Fr2PI5 (I4mm)

This crystal was derived from Fr2PBr5 (I4mm; itself a constructed crystal) by replacing Br by I.

Method
We optimised the atoms and lattice with plane-wave HSE06, keeping the symmetry. For comparison we relaxed it with r2SCAN and the machine-learned potential PET-MAD-S 1.6.

Computing times, on virtual CPUs of a shared AMD EPYC server
Method | k-points | One run
HSE06 | 4×4×4 | 2 min on 6 CPUs
r2SCAN | 4×4×4 | 96 s on 1 CPU
r2SCAN+D3(BJ)-ATM | 4×4×4 | 58 s on 1 CPU
PBE0 | 2×2×2 | 79 s on 1 CPU
PET-MAD-S 1.6 | n/a | under 1 s on 1 CPU
One run is the wall time to compute the 8-atom cell from scratch, at fixed geometry with those k-points, plus any analysis of its bands, orbitals and charges, which differs between methods. Semilocal runs correct the energies, forces and stresses of PBE0 for a coarse k-mesh, and a single run's time leaves them out.

Spin-orbit coupling is left out of the properties listed below, though the crystal holds I. The formation energy's elemental references include the I2 molecule and orthorhombic P.

Structure
The crystal is tetragonal (I4mm). Its primitive cell in extended XYZ format, in Å:
8
Lattice="0 5.3682 -6.1807 0 5.3682 6.1807 6.1807 -5.3682 0" pbc="T T T"
P 0 8.29 0
I 0 0.031 0
I 0 8.028 -2.788
I 2.788 8.028 0
I 0 8.028 2.788
I 3.392 2.66 0
Fr 3.09 5.346 3.09
Fr 3.09 5.346 -3.09

Properties
Property | HSE06 | r2SCAN | PET-MAD-S 1.6
Band gap (eV) | 2.61 | 2.07 | n/a
Formation energy (eV/atom) | −0.929 | −1.055 | −1.079
Volume per atom (Å³) | 51.27 | 50.27 | 48.08
Bulk modulus (GPa) | n/a | n/a | 11
Harmonic-mean electron mass (m_e) | n/a | 0.626 | n/a

In HSE06 the gap is indirect. PBE0 typically makes a semiconductor's gap 0.5 eV too wide. The hybrid PBE0 in a DFT program disagrees on the band gap, giving 3.27 eV.

Stability
At 0 K, HSE06 finds no imaginary vibration at the zone centre, though PBEsol in a DFT program finds a vibration that is very soft or unstable.